Relaxed point defects in Sr3WN4 (Pbca)

Each is one defect in a periodic cell, named by the atoms that it adds and removes. Nearby atoms may have rearranged, and its site needn't be the most stable one. Unless it was free, the lattice is the bulk crystal's, which may come from another functional.

One N vacancy (N31Sr24W8, charge -3), loosely relaxed in r2SCAN:
63
Lattice="-9.7496 0 0 0 0 -10.5353 0 -11.5836 0" pbc="T T T"
N -8.625 -8.44 -10.498
N -6.698 -6.112 -10.532
N -5.938 -2.606 -10.492
N -7.876 -0.3 -10.479
Sr -6.146 -9.891 -10.225
Sr -8.456 -4.132 -10.248
W -2.991 -10.248 -9.504
W -1.842 -4.518 -9.505
Sr -9.473 -10.425 -9.194
Sr -5.13 -4.6 -9.186
N -4.318 -11.42 -8.877
N -0.516 -5.701 -8.909
Sr -7.808 -7.16 -8.288
Sr -6.743 -1.405 -8.247
N -2.07 -9.439 -8.078
N -2.764 -3.778 -8.039
N -7.628 -3.71 -7.782
N -6.99 -9.549 -7.747
Sr -3.002 -7.125 -7.517
Sr -2.008 -1.382 -7.508
N -9.281 -11.438 -6.887
N -5.457 -5.749 -6.923
Sr -4.65 -10.409 -6.6
Sr -0.309 -4.568 -6.589
W -6.793 -4.56 -6.359
W -7.93 -10.282 -6.293
Sr -1.311 -9.881 -5.557
Sr -3.666 -4.116 -5.569
N -1.197 -2.529 -5.398
N -3.767 -8.395 -5.33
N -1.823 -6.116 -5.326
N -6.753 -11.261 -5.203
N -8.663 -8.952 -5.192
N -3.068 -0.234 -5.226
N -6.101 -3.279 -5.137
Sr -6.142 -7.524 -4.946
Sr -8.485 -1.753 -4.93
W -2.99 -7.1 -4.226
W -1.891 -1.281 -4.206
Sr -9.415 -6.831 -4.007
Sr -5.188 -1.217 -3.96
N -4.309 -5.91 -3.606
N -0.544 -0.115 -3.571
Sr -7.94 -10.225 -3.016
Sr -6.723 -4.345 -2.911
N -2.03 -7.883 -2.813
N -2.828 -2.101 -2.792
N -6.982 -7.864 -2.535
N -7.578 -1.959 -2.496
Sr -2.971 -10.249 -2.275
Sr -1.842 -4.422 -2.286
N -9.239 -5.964 -1.629
N -5.325 -0.077 -1.627
Sr -4.604 -6.973 -1.329
Sr -0.197 -1.209 -1.32
W -7.886 -7.122 -1.061
W -6.665 -1.25 -1.028
Sr -1.274 -7.494 -0.308
Sr -3.539 -1.679 -0.291
N -3.748 -8.983 -0.116
N -1.092 -3.199 -0.067
N -1.81 -11.255 -0.042
N -3.042 -5.483 -0.046

One N vacancy (N31Sr24W8, charge -1), loosely relaxed in r2SCAN:
63
Lattice="-9.7496 0 0 0 0 -10.5353 0 -11.5836 0" pbc="T T T"
N -5.952 -2.613 -10.485
N -7.923 -0.356 -10.428
Sr -8.436 -4.121 -10.313
Sr -6.225 -9.886 -10.122
W -3.102 -10.345 -9.474
W -1.851 -4.473 -9.525
Sr -5.142 -4.658 -9.217
Sr -9.575 -10.338 -9.15
N -4.432 -11.53 -8.878
N -0.535 -5.666 -8.921
Sr -7.994 -7.105 -8.319
Sr -6.781 -1.384 -8.262
N -2.757 -3.66 -8.089
N -2.211 -9.655 -7.986
N -7.628 -3.796 -7.835
N -6.881 -9.322 -7.612
Sr -2.75 -7.225 -7.503
Sr -1.885 -1.322 -7.489
N -9.152 -11.513 -6.906
N -5.337 -5.613 -6.88
Sr -4.624 -10.369 -6.572
Sr -0.241 -4.603 -6.605
W -7.899 -10.243 -6.353
W -6.722 -4.481 -6.337
Sr -3.579 -4.102 -5.578
Sr -1.303 -9.902 -5.535
N -3.683 -8.361 -5.352
N -1.072 -2.59 -5.289
N -3.052 -0.339 -5.3
N -1.784 -6.049 -5.21
N -7.882 -5.49 -5.25
N -6.023 -3.127 -5.245
N -6.738 -11.052 -5.104
Sr -6.069 -7.463 -5.066
Sr -8.462 -1.597 -4.925
W -2.977 -7.075 -4.196
W -1.877 -1.307 -4.194
Sr -9.414 -7.122 -4.071
Sr -5.164 -1.151 -3.957
N -4.33 -5.907 -3.601
N -0.595 -0.08 -3.562
Sr -6.775 -4.447 -3.048
Sr -7.775 -10.272 -2.875
N -2.067 -7.904 -2.773
N -2.83 -2.095 -2.784
N -7.01 -7.853 -2.617
N -7.686 -2.075 -2.442
Sr -1.834 -4.454 -2.309
Sr -3.007 -10.259 -2.213
N -9.211 -5.914 -1.773
N -5.477 -0.06 -1.663
Sr -4.613 -6.996 -1.325
Sr -0.267 -1.171 -1.285
W -7.905 -7.11 -1.141
W -6.737 -1.299 -1.015
Sr -1.299 -7.472 -0.341
Sr -3.57 -1.744 -0.295
N -8.667 -8.438 -0.057
N -3.037 -5.449 -0.075
N -1.072 -3.211 -0.125
N -1.873 -11.289 -0.013
N -3.821 -8.999 -0.023
N -6.717 -6.151 -0.043

One Sr vacancy (N32Sr23W8, charge -2), loosely relaxed in r2SCAN:
63
Lattice="-9.7496 0 0 0 0 -10.5353 0 -11.5836 0" pbc="T T T"
N -8.688 -8.343 -10.474
N -3.036 -5.438 -10.517
N -1.109 -3.124 -10.484
N -5.945 -2.665 -10.481
N -7.913 -0.447 -10.465
N -6.753 -6.07 -10.348
Sr -8.433 -4.028 -10.133
W -3.055 -10.285 -9.56
W -1.856 -4.475 -9.413
Sr -9.481 -10.412 -9.301
Sr -5.151 -4.59 -9.116
N -4.237 -11.582 -8.898
N -0.558 -5.686 -8.799
Sr -6.665 -1.256 -8.284
Sr -7.91 -7.257 -8.173
N -7.015 -9.722 -8.078
N -2.151 -9.432 -8.141
N -2.798 -3.768 -7.958
N -7.602 -3.686 -7.672
Sr -1.903 -1.375 -7.571
Sr -2.978 -7.075 -7.433
N -9.291 -11.435 -6.953
N -5.41 -5.744 -6.835
Sr -4.58 -10.36 -6.684
W -7.874 -10.264 -6.512
Sr -0.214 -4.609 -6.504
W -6.713 -4.51 -6.232
N -8.573 -8.715 -5.719
Sr -1.242 -9.916 -5.639
N -6.636 -11.264 -5.52
Sr -3.552 -4.108 -5.427
N -1.046 -2.567 -5.36
N -3.14 -0.429 -5.435
N -1.765 -6.173 -5.258
N -3.736 -8.434 -5.233
N -7.913 -5.447 -5.134
N -5.92 -3.251 -5.116
Sr -8.496 -1.475 -4.893
Sr -6.163 -7.544 -4.85
W -1.966 -1.348 -4.285
W -2.945 -7.121 -4.147
Sr -5.253 -1.116 -3.996
Sr -9.376 -7.158 -3.878
N -0.783 -0.073 -3.634
N -4.213 -5.893 -3.525
Sr -6.777 -4.476 -2.966
N -2.872 -2.222 -2.884
N -1.994 -7.884 -2.726
N -7.705 -2.162 -2.464
N -6.916 -7.547 -2.421
Sr -2.935 -10.23 -2.319
Sr -1.809 -4.492 -2.187
N -9.253 -5.787 -1.589
N -5.369 -0.244 -1.632
Sr -0.221 -1.126 -1.398
Sr -4.649 -6.924 -1.253
W -6.734 -1.381 -1.054
W -7.926 -6.973 -0.968
Sr -3.575 -1.71 -0.379
N -3.88 -9.041 -0.153
Sr -1.321 -7.493 -0.222
N -1.83 -11.19 -0.129
Sr -6.315 -9.904 -0.055

One W vacancy (N32Sr24W7, charge -6), loosely relaxed in r2SCAN:
63
Lattice="-9.7496 0 0 0 0 -10.5353 0 -11.5836 0" pbc="T T T"
Sr -8.422 -4.041 -10.411
N -7.848 -0.27 -10.384
Sr -6.077 -9.802 -10.178
N -5.838 -2.423 -10.127
W -2.761 -10.128 -9.506
W -1.829 -4.463 -9.548
Sr -5.111 -4.549 -9.247
N -0.486 -5.625 -9.008
Sr -9.112 -10.25 -8.767
N -3.859 -11.409 -8.712
Sr -7.761 -7.014 -8.443
N -1.705 -9.174 -8.275
N -2.744 -3.767 -8.062
Sr -7.217 -1.376 -8.062
N -6.591 -9.061 -7.919
N -7.701 -3.878 -7.877
Sr -3.375 -7.331 -7.487
Sr -1.978 -1.372 -7.461
N -9.456 -0.606 -7.212
N -5.419 -5.691 -7.032
Sr -0.332 -4.614 -6.637
Sr -4.93 -10.513 -6.471
W -6.787 -4.577 -6.408
Sr -0.962 -10.164 -5.779
Sr -3.64 -4.1 -5.62
N -2.064 -6.204 -5.473
Sr -6.685 -8.012 -5.447
N -7.995 -5.586 -5.389
N -6.083 -3.253 -5.291
N -4.052 -8.396 -5.237
N -3.054 -0.516 -5.226
Sr -8.433 -1.449 -5.054
N -6.577 -11.37 -4.896
N -8.974 -8.862 -4.938
N -1.212 -2.953 -4.93
W -3.217 -7.047 -4.254
W -1.853 -1.406 -4.089
Sr -9.721 -6.914 -4.022
Sr -5.191 -1.329 -3.808
N -4.305 -5.643 -3.581
N -0.465 -0.217 -3.614
Sr -7.922 -10.161 -3.262
Sr -6.78 -4.67 -3.19
N -2.293 -7.74 -2.77
N -6.864 -7.745 -2.562
N -2.729 -1.959 -2.542
Sr -3.052 -10.209 -2.314
Sr -1.888 -4.371 -2.345
N -7.536 -2.331 -2.144
N -9.205 -5.84 -1.732
N -5.274 -0.183 -1.497
Sr -4.573 -6.948 -1.372
W -7.855 -7.039 -1.162
Sr -0.153 -1.068 -1.238
W -6.627 -1.3 -0.839
N -1.707 -11.031 -0.217
Sr -1.243 -7.485 -0.246
N -3.722 -8.92 -0.054
N -8.574 -8.345 -0.052
N -6.666 -5.995 -0.11
N -3.028 -5.408 -0.11
N -1.078 -3.124 -0.08
Sr -3.47 -1.542 -0.133

One interstitial Sr atom (N32Sr25W8, charge +2), loosely relaxed in r2SCAN:
65
Lattice="-9.7496 0 0 0 0 -10.5353 0 -11.5836 0" pbc="T T T"
N -3.938 -8.955 -10.493
N -8.77 -8.434 -10.474
N -3.101 -5.468 -10.52
Sr -6.299 -10.02 -10.431
N -6.643 -6.369 -10.243
Sr -8.45 -4.12 -10.222
W -3.091 -10.312 -9.501
W -1.898 -4.505 -9.446
Sr -9.567 -10.476 -9.298
Sr -5.149 -4.465 -9.211
N -4.35 -11.548 -8.875
N -0.635 -5.752 -8.754
Sr -5.171 -7.641 -8.578
Sr -6.789 -1.342 -8.337
Sr -8.306 -7.125 -8.172
N -2.115 -9.574 -8.066
N -2.837 -3.674 -8.065
N -6.809 -9.306 -7.75
N -7.666 -3.711 -7.752
Sr -1.953 -1.349 -7.537
Sr -2.358 -7.134 -7.359
N -9.055 -11.427 -7.024
N -5.42 -5.715 -6.972
Sr -4.528 -10.417 -6.542
Sr -0.208 -4.479 -6.525
W -7.81 -10.183 -6.385
W -6.723 -4.503 -6.334
Sr -1.245 -9.963 -5.557
Sr -3.564 -4.1 -5.567
N -3.679 -8.329 -5.398
N -1.07 -2.528 -5.372
N -8.673 -8.924 -5.312
N -5.951 -3.201 -5.253
N -3.051 -0.352 -5.297
N -6.672 -11.128 -5.236
N -1.713 -6.063 -5.188
N -7.899 -5.45 -5.218
Sr -8.427 -1.614 -5.062
Sr -6.142 -7.476 -4.944
W -2.978 -7.066 -4.211
W -1.847 -1.296 -4.22
Sr -5.143 -1.196 -3.985
Sr -9.427 -6.98 -3.877
N -4.322 -5.884 -3.652
N -0.555 -0.059 -3.634
Sr -7.929 -10.272 -3.077
Sr -6.78 -4.404 -3.048
N -2.746 -2.101 -2.779
N -2.154 -7.863 -2.726
N -7.71 -2.056 -2.601
N -6.945 -7.945 -2.388
Sr -3.04 -10.258 -2.295
Sr -1.874 -4.456 -2.238
N -5.475 -0.121 -1.7
N -9.078 -5.881 -1.575
Sr -4.606 -6.971 -1.405
Sr -0.32 -1.231 -1.36
W -6.791 -1.345 -1.141
W -7.861 -7.16 -0.945
Sr -1.348 -7.506 -0.333
Sr -3.622 -1.699 -0.348
N -1.926 -11.214 -0.122
N -6.032 -2.676 -0.079
N -1.091 -3.249 -0.024
N -7.973 -0.406 -0.019

Sr in place of one W atom (N32Sr25W7, charge -4), loosely relaxed in r2SCAN:
64
Lattice="-9.7496 0 0 0 0 -10.5353 0 -11.5836 0" pbc="T T T"
N -6.671 -6.054 -10.495
N -5.982 -2.601 -10.485
N -8.617 -8.34 -10.322
Sr -8.461 -4.092 -10.278
Sr -6.171 -9.805 -10.144
W -3.036 -10.338 -9.517
W -1.862 -4.453 -9.489
Sr -9.58 -10.525 -9.318
Sr -5.126 -4.506 -9.188
N -4.315 -11.546 -8.913
N -0.508 -5.592 -8.92
Sr -7.023 -1.447 -8.292
Sr -7.692 -6.969 -8.248
N -2.064 -9.625 -8.092
N -2.783 -3.657 -8.067
N -6.062 -8.73 -7.784
N -7.628 -3.87 -7.799
Sr -3.88 -7.562 -7.7
Sr -1.748 -1.342 -7.501
N -9.163 -0.522 -7.45
N -5.365 -5.636 -6.906
Sr -7.886 -10.103 -6.687
Sr -0.269 -4.679 -6.572
Sr -4.634 -10.523 -6.516
W -6.713 -4.506 -6.295
Sr -1.309 -9.865 -5.555
Sr -3.55 -4.104 -5.604
N -1.046 -2.687 -5.272
N -3.002 -0.434 -5.294
N -3.712 -8.466 -5.19
N -7.883 -5.469 -5.188
N -5.963 -3.183 -5.229
N -6.582 -11.253 -5.09
N -1.851 -5.974 -5.074
Sr -8.394 -1.559 -5.101
N -8.896 -8.847 -4.987
Sr -6.248 -7.63 -4.981
W -1.812 -1.37 -4.206
W -3.071 -7.044 -4.147
Sr -9.533 -6.903 -3.884
Sr -5.134 -1.211 -3.944
N -4.457 -5.884 -3.611
N -0.503 -0.14 -3.644
Sr -7.919 -10.23 -3.223
Sr -6.732 -4.471 -3.038
N -2.708 -2.141 -2.74
N -2.241 -7.711 -2.598
N -7.613 -2.107 -2.485
N -6.92 -7.882 -2.358
Sr -3.096 -10.179 -2.279
Sr -1.849 -4.511 -2.268
N -9.194 -5.877 -1.578
N -5.3 -0.156 -1.643
Sr -0.232 -1.208 -1.376
Sr -4.612 -6.968 -1.304
W -6.685 -1.282 -1.075
W -7.879 -7.084 -0.97
Sr -3.557 -1.703 -0.293
N -1.869 -11.24 -0.167
Sr -1.312 -7.462 -0.121
N -1.098 -3.179 -0.093
N -7.896 -0.271 -0.065
N -3.794 -8.96 -0.01
N -3.064 -5.431 -0.029

W in place of one Sr atom (N32Sr23W9, charge +4), loosely relaxed in r2SCAN:
64
Lattice="-9.7496 0 0 0 0 -10.5353 0 -11.5836 0" pbc="T T T"
N -3.148 -5.466 -10.523
N -1.22 -3.149 -10.516
N -6.1 -2.579 -10.477
N -8.053 -0.175 -10.44
N -1.138 -11.029 -10.307
N -6.754 -6.426 -10.345
Sr -5.934 -9.921 -10.22
N -8.738 -8.81 -10.209
Sr -8.562 -4.263 -10.219
W -9.221 -10.551 -9.62
W -2.783 -10.236 -9.507
W -1.96 -4.496 -9.437
Sr -5.244 -4.646 -9.156
N -3.999 -11.537 -8.989
N -0.625 -5.682 -8.855
Sr -6.825 -1.463 -8.157
Sr -7.935 -7.096 -8.054
N -2.365 -9.229 -8.04
N -2.902 -3.797 -7.976
N -9.133 -10.975 -7.774
N -6.565 -9.25 -7.662
N -7.67 -3.774 -7.72
Sr -1.981 -1.456 -7.665
Sr -3.131 -6.916 -7.403
N -5.462 -5.712 -6.821
Sr -4.48 -10.307 -6.674
W -7.774 -10.123 -6.601
Sr -0.299 -4.597 -6.548
W -6.75 -4.491 -6.235
Sr -1.266 -9.776 -5.792
N -6.847 -11.372 -5.576
Sr -3.584 -4.044 -5.476
N -8.552 -8.917 -5.434
N -1.029 -2.469 -5.445
N -3.021 -0.291 -5.408
N -1.85 -6.109 -5.238
N -5.996 -3.148 -5.166
N -7.925 -5.411 -5.1
N -3.734 -8.512 -5.005
Sr -6.14 -7.481 -4.922
Sr -8.406 -1.831 -4.874
W -1.817 -1.213 -4.324
W -3.013 -7.038 -4.096
Sr -5.105 -1.103 -4.054
Sr -9.472 -6.986 -3.855
N -0.518 -11.561 -3.718
N -4.352 -5.837 -3.498
Sr -7.958 -10.333 -3.26
Sr -6.654 -4.467 -2.964
N -2.733 -1.996 -2.856
Sr -2.937 -10.052 -2.637
N -2.058 -7.69 -2.639
N -7.835 -2.109 -2.389
N -7.049 -8.069 -2.336
Sr -2.032 -4.493 -2.199
N -5.567 -0.194 -1.701
N -9.178 -6.147 -1.455
Sr -0.407 -1.277 -1.421
Sr -4.631 -7.053 -1.264
W -6.873 -1.303 -1.032
W -7.939 -7.37 -0.875
Sr -3.712 -1.736 -0.413
N -3.59 -9.184 -0.251
Sr -1.379 -7.489 -0.132
